Relaxed surfaces of WSc2Ti6N9 (P1)

Miller indices refer to the conventional cell with roughly a = 9.1 Å, b = 9.1 Å, c = 9.1 Å, alpha = 60.0°, beta = 60.0°, gamma = 60.0°. A slab's termination, or an adsorbate's site, needn't be the most stable one. Unless it was free, the lattice is the bulk crystal's, which may come from another functional.

A (110) slab (54 N, 12 Sc, 36 Ti and 6 W atoms), relaxed in r2SCAN with the first 36 atoms held:
108
Lattice="9.1041 0 0 -0.0102 9.1184 0 0 0 25.835" pbc="T T F"
N 7.556 1.461 11.82
N 4.479 4.619 11.768
N 7.543 7.595 11.817
Ti 6.046 9.094 11.827
N 1.576 1.474 11.913
N 4.543 1.455 11.872
Sc 0.009 3.005 11.87
Ti 3.149 3.021 11.897
W 5.99 3.07 11.946
N 1.59 4.528 11.877
N 7.545 4.537 11.864
Ti 6.035 5.979 11.852
Sc 9.087 6.035 11.868
W 2.971 6.197 11.918
N 1.478 7.628 11.887
N 4.601 7.586 11.869
Ti 0.077 9.041 11.916
Ti 3.047 9.056 11.902
W 4.614 4.42 13.889
Ti 1.57 1.474 14.036
Ti 4.549 1.471 13.995
Sc 7.608 1.467 14.02
N 3.037 2.965 14.023
N 6.103 2.96 14.047
Ti 1.567 4.513 14.047
Ti 7.606 4.502 14.023
N 6.058 6.002 13.966
Ti 1.562 7.539 13.987
Sc 7.589 7.54 14.01
Ti 4.523 7.553 13.989
N 0.065 9.071 14.036
N 3.049 9.068 14.016
N 6.012 9.063 14.022
N 0.058 3.019 14.059
N 0.05 5.993 14.062
N 3.076 6.004 14.05
N 7.563 1.529 7.443
N 1.467 1.441 7.513
Sc 3.033 2.995 7.549
N 1.426 4.545 7.543
Sc 3.021 6.088 7.529
N 1.458 7.632 7.519
N 7.576 7.57 7.508
N 4.584 1.449 7.573
N 4.638 4.547 7.586
N 7.59 4.549 7.573
N 4.58 7.63 7.575
Ti 6.114 0.001 7.747
Ti 6.14 2.966 7.719
Ti 9.055 3.013 7.705
Ti 9.063 6.041 7.707
Ti 6.113 6.089 7.73
Ti 3.106 9.096 7.731
W 8.993 0.032 7.774
Ti 7.605 1.471 9.643
N 3.082 3.037 9.711
N 6.077 3.011 9.734
N 9.084 3.047 9.678
Ti 1.575 4.541 9.73
Ti 4.55 4.549 9.696
Ti 7.535 4.54 9.724
N 3.067 6.033 9.683
N 9.068 6.026 9.671
N 6.074 6.055 9.725
Sc 1.528 7.564 9.733
Ti 7.566 7.584 9.716
N 3.1 9.096 9.715
N 6.058 9.094 9.731
Sc 1.547 1.51 9.752
Ti 4.577 1.529 9.764
Ti 4.559 7.519 9.761
N 9.066 9.089 9.791
N 7.63 1.444 16.146
Ti 3.014 2.97 16.141
N 1.543 4.5 16.143
N 4.499 4.501 16.131
Sc 6.057 6.035 16.141
N 1.521 7.574 16.095
Ti 3.062 9.05 16.137
N 4.53 1.438 16.179
N 1.542 1.457 16.16
Ti 0.045 2.997 16.166
Sc 6.076 2.96 16.173
N 7.652 4.507 16.182
Ti 0.075 6.002 16.181
Ti 3.011 6.061 16.186
N 4.523 7.562 16.174
N 7.628 7.566 16.217
Ti 0.013 9.099 16.209
Ti 6.025 9.065 16.161
Ti 1.492 1.447 18.142
W 7.719 1.378 18.132
Ti 1.497 4.471 18.146
W 1.451 7.496 18.095
Ti 4.484 4.528 18.152
Ti 7.619 4.519 18.184
Ti 7.659 7.554 18.186
Sc 4.563 1.482 18.344
N 3.007 3.017 18.307
N 2.993 5.975 18.348
Sc 4.57 7.532 18.343
N 2.961 9.054 18.321
N 0.015 2.963 18.376
N 6.148 3.01 18.354
N 6.111 5.955 18.352
N 9.09 5.989 18.388
N 6.173 9.058 18.383
N 0.052 9.011 18.454

A (101) slab (54 N, 12 Sc, 36 Ti and 6 W atoms), relaxed in r2SCAN with the first 36 atoms held:
108
Lattice="9.0867 0 0 -0.0099 9.136 0 0 0 25.7649" pbc="T T F"
N 1.486 4.625 11.738
N 7.605 4.636 11.739
N 1.498 1.522 11.836
N 4.557 1.484 11.79
N 7.605 1.521 11.838
Ti 0.005 3.078 11.786
Sc 3.042 3.081 11.776
Sc 6.057 3.087 11.767
N 4.545 4.679 11.777
Ti 0.009 6.147 11.775
Ti 3.043 6.173 11.779
Ti 6.029 6.165 11.777
N 1.518 7.641 11.754
N 4.55 7.649 11.79
N 7.576 7.635 11.762
Ti 3.046 9.122 11.814
Ti 6.053 9.13 11.816
Ti 0.024 9.106 11.876
N 3.03 0.033 13.939
N 9.081 0.199 13.946
N 0.007 3.024 13.941
Sc 1.523 4.6 13.935
Sc 7.574 4.61 13.931
N 0.008 6.083 13.927
N 3.059 6.175 13.889
N 6.048 6.192 13.89
W 1.385 7.677 13.92
Ti 4.541 7.682 13.905
W 7.735 7.671 13.905
N 6.063 9.123 13.937
Ti 1.579 1.558 13.959
Ti 4.596 1.559 13.952
W 7.435 1.64 13.995
N 3.05 3.042 13.976
N 5.998 3.127 13.951
Ti 4.574 4.516 13.958
N 4.567 4.667 7.188
N 4.548 1.664 7.375
N 1.506 4.572 7.359
N 7.568 4.59 7.42
Sc 3.024 0.034 7.459
Sc 6.081 0.028 7.475
N 1.5 1.625 7.453
N 7.621 1.616 7.458
N 1.483 7.585 7.476
N 4.533 7.553 7.48
N 7.613 7.59 7.503
Ti 0.006 3.078 7.629
W 3.091 3.191 7.672
W 6.014 3.178 7.672
W 3.023 6.03 7.71
Ti -0.004 6.075 7.654
Ti 6.077 6.089 7.651
Ti 0.006 9.08 7.656
Ti 4.555 1.5 9.641
N 0.009 3.116 9.635
Ti 1.507 4.623 9.608
Ti 4.556 4.591 9.551
Ti 7.592 4.623 9.642
N 6.049 6.116 9.633
Ti 1.539 7.618 9.638
N 3.054 9.123 9.624
N 6.037 9.127 9.637
Sc 1.533 1.522 9.665
Sc 7.567 1.527 9.666
N 3.057 3.087 9.659
N 6.04 3.094 9.653
N 0.005 6.122 9.656
N 3.052 6.118 9.702
Ti 7.563 7.626 9.674
Ti 4.55 7.656 9.676
N 0.004 9.093 9.659
Ti 0.038 0.009 16.007
Ti 3.029 0.066 16.048
Ti 6.077 0.063 16.04
Sc 3.012 6.161 16.049
Sc 6.081 6.155 16.049
N 1.527 1.562 16.092
N 4.557 1.552 16.064
N 7.586 1.56 16.128
Ti 3.051 3.048 16.084
Ti 6.057 3.04 16.06
Ti 0.019 3.05 16.054
N 1.498 4.576 16.132
N 4.552 4.562 16.104
N 7.606 4.58 16.133
Ti 0.011 6.18 16.06
N 1.495 7.694 16.122
N 4.551 7.715 16.089
N 7.609 7.696 16.102
Ti 1.536 1.604 18.062
Ti 4.552 1.595 18.056
Ti 7.582 1.598 18.058
Ti 1.518 4.557 18.094
Ti 4.549 4.585 18.083
Ti 7.587 4.564 18.09
Ti 4.554 7.688 18.075
N 0.017 0.139 18.241
N 3.086 0.084 18.226
N 6.029 0.082 18.225
N 0.013 3.086 18.223
N 6.071 3.089 18.243
N 0.007 6.039 18.247
Sc 7.56 7.661 18.248
N 3.031 3.08 18.259
N 3.088 6.093 18.265
N 6.02 6.1 18.264
Sc 1.542 7.662 18.261
